Relaxed point defects in GeZnAl2Ni4 (I4/mmm)

Each is one defect in a periodic cell, named by the atoms that it adds and removes. Nearby atoms may have rearranged, and its site needn't be the most stable one. Unless it was free, the lattice is the bulk crystal's, which may come from another functional.

One interstitial C atom (Al16CGe8Ni32Zn8), relaxed in r2SCAN with the lattice free:
65
Lattice="5.6483 5.6484 -5.977 5.6483 5.6483 5.977 5.6483 -5.6484 5.9769" pbc="T T T"
Ni 7.113 7.056 -4.305
Zn 5.65 5.6 -2.935
Ge 8.539 8.48 -2.917
Ni 4.167 1.481 -1.516
Ni 7.133 1.481 -1.516
Ni 7.133 4.182 -1.516
Ni 7.13 6.999 -1.499
Ge 5.65 5.591 -0.082
Zn 8.53 8.48 -0.064
Al 2.773 0.081 -0.007
Al 8.527 0.081 -0.007
Al 5.65 2.831 -0.039
Al 8.527 5.582 -0.007
Al 11.299 8.48 0.004
Ge 11.298 0.034 0.1
Zn 8.509 2.831 0.069
Ge 11.299 5.629 0.1
Al 11.298 2.831 0.411
Ni 7.074 7.017 1.306
Ni 1.42 -1.399 1.489
Ni 9.88 -1.399 1.489
Ni 4.259 1.44 1.489
Ni 7.041 1.44 1.489
Ni 4.259 4.222 1.489
Ni 7.041 4.222 1.489
Ni 9.88 7.061 1.489
Ni 9.836 1.408 1.672
Ni 9.836 4.255 1.672
Ni 12.761 4.255 1.672
Zn 5.65 -0.028 2.909
Al 2.9 -0.046 2.985
Al 8.401 -0.046 2.985
Al 5.65 2.831 3.018
Al 8.401 5.708 2.985
Zn 11.299 5.711 3.042
Al 11.299 8.48 2.975
Ge 8.41 2.831 3.06
Al 11.299 2.831 3.114
Ni 4.283 -4.184 4.478
Ni 7.017 -4.184 4.478
C 5.65 -2.817 4.478
Ni 4.283 -1.45 4.478
Ni 7.017 -1.45 4.478
Ni 9.815 -1.466 4.461
Ni 4.3 1.348 4.494
Ni 7.001 1.348 4.494
Ni 9.818 1.351 4.478
Ni 7.001 4.314 4.494
Ni 9.818 4.311 4.478
Ni 12.779 4.311 4.478
Al 11.299 2.831 5.842
Zn 8.419 2.831 5.913
Ge 11.299 5.72 5.895
Zn 8.439 -2.817 6.046
Al 8.422 -0.067 5.97
Ni 9.875 1.369 7.283
Ni 9.875 4.294 7.283
Ni 12.722 4.294 7.283
Ni 7.068 1.413 7.466
Al 11.299 2.831 8.544
Zn 11.299 0.042 8.886
Ge 8.501 2.831 8.856
Ge 14.096 2.831 8.856
Al 8.548 0.06 8.962
Ni 9.948 -1.334 10.471
